Relaxed structures: Fm-3m Cu(111) on F-43m BeSe(111)A

9 cells of Cu(111) on 4 of BeSe(111)A, with [1-10] along [10-1]; the film is strained by −3.7% and −3.7% in the plane and +2.2% along its normal. The learned potential PET-MAD placed the film on the substrate, for up to three pairs of terminations. DFT then relaxed up to 6 Å on each side of the interface, with the rest of the substrate held and the rest of the film rigid, and the same atoms of each slab alone.

The interface (Be32Cu54Se32), relaxed in r2SCAN+rVV10:
118
Lattice="7.291 0 0 3.6455 6.3142 0 0 0 48" pbc="T T F"
Se 5.47 1.049 7.115
Se 1.827 1.054 7.148
Be 1.828 3.153 7.051
Se 3.643 4.205 7.15
Se 7.3 4.203 7.149
Be 3.772 2.031 8.019
Be 7.172 2.031 8.015
Be 9.114 5.4 8.019
Be 5.473 5.257 8.089
Se 3.65 2.103 10.248
Se 7.291 2.102 10.245
Se 9.116 5.264 10.248
Se 5.47 5.261 10.265
Be 3.667 0.012 10.989
Be 7.273 0.012 10.99
Be 5.471 3.134 10.989
Be 1.823 3.156 10.983
Se 0 0 13.213
Se 3.646 0 13.213
Se 1.823 3.157 13.213
Se 5.468 3.157 13.213
Be 1.823 1.052 13.958
Be 5.468 1.052 13.958
Be 3.646 4.209 13.958
Be 7.291 4.209 13.958
Se 1.823 1.052 16.19
Se 5.468 1.052 16.19
Se 3.646 4.209 16.19
Se 7.291 4.209 16.19
Be 3.646 2.105 16.934
Be 7.291 2.105 16.934
Be 5.468 5.262 16.934
Be 9.114 5.262 16.934
Se 3.646 2.105 19.167
Se 7.291 2.105 19.167
Se 5.468 5.262 19.167
Se 9.114 5.262 19.167
Be 0 0 19.911
Be 3.646 0 19.911
Be 1.823 3.157 19.911
Be 5.468 3.157 19.911
Se 0 0 22.143
Se 3.646 0 22.143
Se 1.823 3.157 22.143
Se 5.468 3.157 22.143
Be 1.823 1.052 22.887
Be 5.468 1.052 22.887
Be 3.646 4.209 22.887
Be 7.291 4.209 22.887
Se 1.806 1.043 25.103
Se 5.485 1.044 25.103
Se 3.646 4.228 25.102
Se 7.291 4.21 25.139
Be 3.646 2.105 25.693
Be 7.292 2.104 25.869
Be 5.468 5.263 25.868
Be 9.115 5.263 25.867
Se 3.645 2.105 27.891
Se 7.291 2.021 28.146
Se 5.395 5.304 28.145
Se 9.19 5.306 28.138
Be 5.489 3.17 28.624
Be 9.09 3.174 28.615
Be 7.293 6.285 28.615
Cu 3.637 2.104 30.448
Cu 7.283 0 30.596
Cu 6.068 2.106 30.636
Cu 8.493 2.108 30.623
Cu 4.854 4.209 30.635
Cu 9.708 4.211 30.628
Cu 6.069 6.307 30.623
Cu 8.497 6.309 30.63
Cu 7.28 4.207 30.656
Cu 1.206 0.701 32.692
Cu 3.642 0.711 32.672
Cu 6.077 0.699 32.699
Cu 2.432 2.805 32.671
Cu 4.85 2.805 32.678
Cu 7.287 2.807 32.741
Cu 3.64 4.92 32.698
Cu 6.07 4.913 32.741
Cu 8.501 4.913 32.742
Cu 2.423 1.404 34.784
Cu 4.854 1.404 34.785
Cu 7.285 1.4 34.808
Cu 3.638 3.509 34.785
Cu 6.064 3.506 34.812
Cu 8.505 3.506 34.813
Cu 4.851 5.617 34.808
Cu 7.284 5.62 34.813
Cu 9.72 5.616 34.809
Cu 3.631 2.101 36.907
Cu 6.061 2.101 36.907
Cu 8.491 2.101 36.907
Cu 4.846 4.206 36.907
Cu 7.276 4.206 36.907
Cu 9.707 4.206 36.907
Cu 6.061 6.311 36.907
Cu 8.491 6.311 36.907
Cu 10.922 6.311 36.907
Cu 1.196 0.706 38.985
Cu 3.626 0.706 38.985
Cu 6.056 0.706 38.985
Cu 2.411 2.811 38.985
Cu 4.841 2.811 38.985
Cu 7.271 2.811 38.985
Cu 3.626 4.915 38.985
Cu 6.056 4.915 38.985
Cu 8.487 4.915 38.985
Cu 2.412 1.407 41.068
Cu 4.842 1.407 41.068
Cu 7.272 1.407 41.068
Cu 3.627 3.512 41.068
Cu 6.057 3.512 41.068
Cu 8.487 3.512 41.068
Cu 4.842 5.617 41.068
Cu 7.272 5.617 41.068
Cu 9.703 5.617 41.068

The strained slab of Fm-3m Cu(111) alone (Cu54), relaxed in r2SCAN+rVV10:
54
Lattice="7.291 0 0 3.6455 6.3142 0 0 0 24" pbc="T T F"
Cu 2.429 0.007 6.732
Cu 4.86 0.007 6.732
Cu 7.29 0.007 6.732
Cu 3.644 2.112 6.732
Cu 6.075 2.112 6.732
Cu 8.505 2.112 6.732
Cu 4.86 4.217 6.732
Cu 7.29 4.217 6.732
Cu 9.72 4.217 6.732
Cu 1.217 0.711 8.829
Cu 3.647 0.711 8.829
Cu 6.077 0.711 8.829
Cu 2.432 2.816 8.829
Cu 4.862 2.816 8.829
Cu 7.292 2.816 8.829
Cu 3.647 4.921 8.829
Cu 6.077 4.921 8.829
Cu 8.508 4.921 8.829
Cu 2.433 1.415 10.932
Cu 4.864 1.415 10.932
Cu 7.294 1.415 10.932
Cu 3.649 3.519 10.932
Cu 6.079 3.519 10.932
Cu 8.509 3.519 10.932
Cu 4.864 5.624 10.932
Cu 7.294 5.624 10.932
Cu 9.724 5.624 10.932
Cu 2.425 0.007 13.037
Cu 4.856 0.007 13.037
Cu 7.286 0.007 13.037
Cu 3.641 2.112 13.037
Cu 6.071 2.112 13.037
Cu 8.501 2.112 13.037
Cu 4.856 4.217 13.037
Cu 7.286 4.217 13.037
Cu 9.716 4.217 13.037
Cu 1.206 0.717 15.114
Cu 3.636 0.717 15.114
Cu 6.066 0.717 15.114
Cu 2.421 2.821 15.114
Cu 4.851 2.821 15.114
Cu 7.281 2.821 15.114
Cu 3.636 4.926 15.114
Cu 6.066 4.926 15.114
Cu 8.496 4.926 15.114
Cu 2.421 1.418 17.198
Cu 4.852 1.418 17.198
Cu 7.282 1.418 17.198
Cu 3.637 3.523 17.198
Cu 6.067 3.523 17.198
Cu 8.497 3.523 17.198
Cu 4.852 5.627 17.198
Cu 7.282 5.627 17.198
Cu 9.712 5.627 17.198

The interface (Be32Cu54Se32), relaxed in r2SCAN+rVV10:
118
Lattice="7.291 0 0 3.6455 6.3142 0 0 0 48" pbc="T T F"
Se 1.846 1.063 6.512
Se 5.451 1.058 6.506
Se 3.643 4.186 6.506
Be 7.292 1.642 7.433
Be 3.651 2.104 7.374
Be 5.066 5.489 7.433
Be 9.51 5.487 7.431
Se 3.647 2.105 9.608
Se 7.293 2.123 9.582
Se 5.487 5.253 9.584
Se 9.098 5.252 9.58
Be 0 0 10.336
Be 3.647 0.022 10.331
Be 1.843 3.148 10.331
Be 5.451 3.147 10.33
Se 0 0 12.558
Se 3.646 0 12.558
Se 1.823 3.157 12.558
Se 5.468 3.157 12.558
Be 1.823 1.052 13.302
Be 5.468 1.052 13.302
Be 3.646 4.209 13.302
Be 7.291 4.209 13.302
Se 1.823 1.052 15.534
Se 5.468 1.052 15.534
Se 3.646 4.209 15.534
Se 7.291 4.209 15.534
Be 3.646 2.105 16.278
Be 7.291 2.105 16.278
Be 5.468 5.262 16.278
Be 9.114 5.262 16.278
Se 3.646 2.105 18.511
Se 7.291 2.105 18.511
Se 5.468 5.262 18.511
Se 9.114 5.262 18.511
Be 0 0 19.255
Be 3.646 0 19.255
Be 1.823 3.157 19.255
Be 5.468 3.157 19.255
Se 0 0 21.487
Se 3.646 0 21.487
Se 1.823 3.157 21.487
Se 5.468 3.157 21.487
Be 1.823 1.052 22.231
Be 5.468 1.052 22.231
Be 3.646 4.209 22.231
Be 7.291 4.209 22.231
Se 7.297 4.226 24.4
Se 1.836 1.072 24.487
Se 5.462 1.074 24.481
Se 3.651 4.207 24.479
Be 7.293 2.161 25.165
Be 5.501 5.256 25.162
Be 9.094 5.261 25.151
Be 3.651 2.118 25.306
Se 7.289 2.232 27.381
Se 5.538 5.237 27.381
Se 9.075 5.257 27.37
Be 7.313 0.047 27.647
Se 3.655 2.127 27.634
Be 5.496 3.205 28.45
Be 9.088 3.214 28.372
Be 7.302 6.282 28.353
Se 7.339 0.109 29.736
Cu 8.589 5.089 30.423
Cu 3.74 0.9 30.559
Cu 7.371 2.961 30.635
Cu 6.144 5.093 30.58
Cu 2.522 2.994 30.681
Cu 4.956 2.994 30.924
Cu 1.458 0.956 31.275
Cu 5.998 0.91 31.357
Cu 3.686 4.942 31.405
Cu 7.501 5.931 32.705
Cu 8.73 3.799 32.775
Cu 6.271 3.796 32.899
Cu 2.653 1.702 33.164
Cu 7.483 1.718 33.233
Cu 5.032 1.702 33.312
Cu 5.089 5.873 33.267
Cu 3.844 3.756 33.357
Cu 9.87 5.872 33.365
Cu 7.534 4.538 34.965
Cu 0.232 0.316 35.341
Cu 2.675 0.308 35.267
Cu 5.07 0.308 35.347
Cu 1.444 2.439 35.253
Cu 6.312 2.447 35.297
Cu 5.118 4.514 35.32
Cu 3.864 2.405 35.363
Cu 2.64 4.509 35.356
Cu 1.435 1.01 37.406
Cu 3.866 1.01 37.406
Cu 6.296 1.01 37.406
Cu 2.651 3.115 37.406
Cu 5.081 3.115 37.406
Cu 7.511 3.115 37.406
Cu 3.866 5.22 37.406
Cu 6.296 5.22 37.406
Cu 8.727 5.22 37.406
Cu 2.646 1.72 39.483
Cu 5.076 1.72 39.483
Cu 7.507 1.72 39.483
Cu 3.861 3.824 39.483
Cu 6.291 3.824 39.483
Cu 8.722 3.824 39.483
Cu 5.076 5.929 39.483
Cu 7.507 5.929 39.483
Cu 9.937 5.929 39.483
Cu 0.216 0.316 41.567
Cu 2.647 0.316 41.567
Cu 5.077 0.316 41.567
Cu 1.431 2.421 41.567
Cu 3.862 2.421 41.567
Cu 6.292 2.421 41.567
Cu 2.647 4.526 41.567
Cu 5.077 4.526 41.567
Cu 7.507 4.526 41.567
